Computed properties of Fr2AgScBr2Cl4 (I4/mmm)

This crystal was built from Fr2AgBiCl6 (Fm-3m; itself a constructed crystal) by replacing 33.3% of the Cl by Br in an ordered pattern, then replacing Bi by Sc.

The geometry is from r2SCAN (our DFT code, 500 eV cutoff) under symmetry constraints. Single-point runs followed with the hybrid HSE06 (our DFT code). Values from PBEsol (our DFT code) follow a separate relaxation.

Computing times, on virtual CPUs of a shared AMD EPYC server
Method | k-points | One run
r2SCAN (our DFT code) | 4×4×4 | 59 s on 1 CPU
PBEsol (our DFT code) | 4×4×4 | 36 s on 1 CPU
TM (VASP) | 4×4×4 | not given
HSE06 (our DFT code) | 2×2×2 | 46 s on 1 CPU
HISS (our DFT code) | 2×2×2 | 54 s on 1 CPU
One run is the wall time to compute the 10-atom cell from scratch, at fixed geometry with those k-points, plus any analysis of its bands, orbitals and charges, which differs between methods.

The formation energy's elemental references include the Br2 molecule.

The crystal is tetragonal (I4/mmm). Its primitive cell in POSCAR format:
Fr2AgScBr2Cl4
1.0
0 5.3291 5.3291
5.4481 0 5.3291
5.4481 5.3291 0
Br Cl Ag Sc Fr
2 4 1 1 2
Direct
0.7463 0.2537 0.2537
0.2537 0.7463 0.7463
0.266 0.734 0.266
0.734 0.266 0.734
0.266 0.266 0.734
0.734 0.734 0.266
0 0 0
0.5 0.5 0.5
0.25 0.25 0.25
0.75 0.75 0.75

Sc has 2 Br at 2.68 and 4 Cl at 2.49 Å; Ag has 2 Br at 2.76 and 4 Cl at 2.83 Å.

At 0 K, r2SCAN finds no imaginary vibration at the zone centre.

Band gap (eV): r2SCAN gives 3.39, HSE06 gives 4.41, PBEsol gives 2.90
Formation energy (eV/atom): r2SCAN gives −2.001, PBEsol gives −1.756
Volume per atom (Å³): r2SCAN gives 30.94, PBEsol gives 29.49
Mean static permittivity: r2SCAN gives 9.7, PBEsol gives 11.0
Bulk modulus (GPa): PBEsol gives 28
Harmonic-mean hole mass (m_e): r2SCAN gives 0.81, PBEsol gives 0.71

In r2SCAN the gap is nearly direct; the valence edge is mainly Ag d, Br p and Cl p; the conduction edge is mainly Sc d and Ag s.